Relaxed structures: Al0.0625Ga0.9375As0.5625Sb0.4375/In0.5Al0.0625Ga0.4375As on In0.375Al0.625As(110)

Each layer is strained to the substrate's lattice, and an alloy is one quasirandom cell.

Bulk Al0.0625Ga0.9375As0.5625Sb0.4375, strained in its (110) plane (1 Al, 9 As, 15 Ga and 7 Sb atoms), relaxed in r2SCAN+rVV10:
32
Lattice="8.235 0 0 0 11.646 0 0 0 8.306" pbc="T T T"
Ga 4.119 0.076 0.932
Al 0.008 0.236 1.036
As 1.998 4.335 1.024
Sb 6.211 4.343 1.03
Ga 3.995 5.723 1.041
Ga 0.1 5.895 1.027
Sb 2.01 10.21 1.023
Sb 6.234 10.208 1.021
Sb 4.092 1.493 3.139
Ga 1.963 3.013 3.121
As 0.042 7.228 3.147
Ga 6.276 8.653 3.116
As 0.037 1.51 3.157
Ga 6.282 2.918 3.228
Sb 4.088 7.227 3.15
Ga 1.97 8.763 3.224
Ga 0.093 0.1 5.197
As 2.02 4.341 5.203
As 6.225 4.341 5.21
Ga 4.12 5.624 5.192
Ga 0.012 5.799 5.205
As 2 10.216 5.21
Sb 6.213 10.204 5.209
Ga 4.006 11.624 5.28
As 0.025 1.511 7.227
As 4.084 1.503 7.226
Ga 6.187 2.851 7.164
As 0.043 7.217 7.238
Sb 4.088 7.225 7.235
Ga 1.951 8.739 7.161
Ga 2.036 2.94 7.255
Ga 6.294 8.625 7.268

Bulk In0.5Al0.0625Ga0.4375As, strained in its (110) plane (1 Al, 16 As, 7 Ga and 8 In atoms), relaxed in r2SCAN+rVV10:
32
Lattice="8.235 0 0 0 11.646 0 0 0 8.3403" pbc="T T T"
As 2.164 4.474 1.039
As 6.175 9.953 1.042
As 6.07 4.361 1.148
Ga 4.153 5.868 1.078
In 8.201 5.884 1.074
In 4.156 11.598 1.08
In 8.193 11.6 1.087
As 2.056 10.071 1.152
As 8.126 1.572 3.129
As 4.12 7.272 3.131
As 4.222 1.451 3.236
In 2.094 2.975 3.163
Ga 6.135 2.973 3.166
As 0.003 7.381 3.232
Ga 2.097 8.695 3.164
Ga 6.144 8.685 3.161
As 6.173 4.474 5.108
As 2.162 10.187 5.102
As 2.055 4.587 5.209
Ga 4.147 5.881 5.183
Ga 8.199 5.892 5.175
As 6.072 10.069 5.213
Ga 4.158 11.593 5.172
In 8.197 11.605 5.174
As 4.119 1.328 7.188
As 8.132 7.277 7.189
As 0.003 1.448 7.302
In 2.101 2.969 7.255
In 6.138 2.967 7.262
As 4.226 7.168 7.302
In 2.097 8.691 7.263
Al 6.142 8.677 7.266

A superlattice of the two layers (4 Al, 50 As, 44 Ga, 16 In and 14 Sb atoms), relaxed in r2SCAN:
128
Lattice="8.235 0 0 0 11.646 0 0 0 33.2926" pbc="T T T"
Ga 4.139 0.047 0.98
Ga 4.023 5.864 0.961
Sb 6.229 10.158 0.961
Al 8.216 0.21 1.116
Sb 6.19 4.434 1.14
As 2.017 4.483 1.122
Ga 0.065 5.964 1.069
Sb 2.014 10.233 1.125
Sb 4.099 1.54 3.141
Sb 4.087 7.294 3.14
Ga 6.281 8.699 3.128
As 0.041 1.568 3.183
Ga 1.981 3.081 3.161
As 0.04 7.283 3.194
Ga 6.279 2.965 3.296
Ga 1.967 8.807 3.314
Ga 0.088 0.169 5.231
As 2.02 4.388 5.245
Ga 4.118 5.675 5.185
Ga 0.01 5.845 5.238
Sb 6.213 10.269 5.213
Ga 4.003 0.039 5.295
As 6.222 4.391 5.268
As 1.994 10.281 5.276
As 4.086 1.554 7.248
Ga 6.185 2.909 7.225
Sb 4.09 7.282 7.239
Ga 1.952 8.797 7.222
As 0.024 1.571 7.262
Ga 2.041 2.992 7.289
As 0.041 7.277 7.258
Ga 6.294 8.689 7.282
Ga 4.12 0.125 9.251
As 2.002 4.401 9.344
Ga 0.096 5.952 9.345
Al 0.004 0.283 9.361
Sb 6.208 4.403 9.394
Ga 3.997 5.793 9.368
Sb 2.01 10.263 9.392
Sb 6.233 10.254 9.365
Sb 4.093 1.549 11.449
Ga 1.968 3.074 11.429
As 0.04 1.569 11.464
As 0.046 7.287 11.455
Sb 4.089 7.285 11.498
Ga 6.281 8.707 11.481
Ga 6.282 2.971 11.592
Ga 1.971 8.822 11.603
Ga 0.085 0.171 13.5
As 2.014 4.4 13.501
Ga 4.12 5.676 13.54
Ga 0.008 5.87 13.502
Ga 4.008 0.023 13.572
As 6.229 4.4 13.576
As 1.997 10.269 13.603
Sb 6.215 10.265 13.581
As 4.101 1.538 15.501
As 0.017 1.578 15.51
Ga 2.068 2.958 15.51
As 0.022 7.309 15.496
Ga 6.169 2.93 15.555
Sb 4.112 7.245 15.619
Ga 1.978 8.778 15.574
Ga 6.272 8.699 15.665
As 2.143 4.321 17.55
As 6.083 4.256 17.648
In 8.222 5.795 17.649
In 4.134 11.614 17.629
In 8.218 11.64 17.621
Ga 4.12 5.735 17.749
As 2.043 10.046 17.663
As 6.192 10.008 17.717
As 8.124 1.515 19.732
In 2.088 2.9 19.736
Ga 6.139 2.92 19.714
As 4.117 7.204 19.742
Ga 2.093 8.646 19.69
As 4.223 1.396 19.833
As 0.001 7.318 19.795
Ga 6.144 8.639 19.762
As 2.163 10.121 21.649
As 6.169 4.428 21.66
As 2.055 4.533 21.774
Ga 4.142 5.837 21.794
Ga 8.201 5.842 21.755
As 6.068 10 21.82
Ga 4.157 11.532 21.763
In 8.194 11.531 21.762
As 4.118 1.274 23.777
In 2.096 2.917 23.828
In 6.142 2.911 23.811
As 8.134 7.212 23.783
In 2.094 8.637 23.819
As 0.004 1.387 23.887
As 4.222 7.113 23.903
Al 6.145 8.613 23.863
As 6.073 4.3 26.044
As 2.163 4.4 25.974
Ga 4.149 5.801 26.001
In 8.207 5.821 26.018
As 6.18 9.908 25.957
As 2.054 10.021 26.046
In 4.155 11.548 26.015
In 8.195 11.559 26.031
As 4.12 7.218 28.034
As 8.123 1.511 28.095
In 2.094 2.907 28.11
Ga 6.14 2.925 28.068
Ga 2.095 8.64 28.05
Ga 6.147 8.632 28.057
As 4.232 1.397 28.18
As 0.004 7.32 28.188
As 6.171 4.427 30.003
As 2.164 10.147 29.972
Ga 4.14 5.831 30.079
Ga 8.211 5.825 30.147
As 6.073 10.014 30.098
In 8.202 11.542 30.149
Ga 4.154 11.554 30.134
As 2.063 4.518 30.162
In 6.157 2.892 32.125
Al 6.166 8.597 32.109
In 2.07 8.666 32.117
As 4.098 1.3 32.168
As 4.195 7.147 32.16
As 8.158 7.18 32.203
As 0.018 1.39 32.293
In 2.074 2.963 32.263
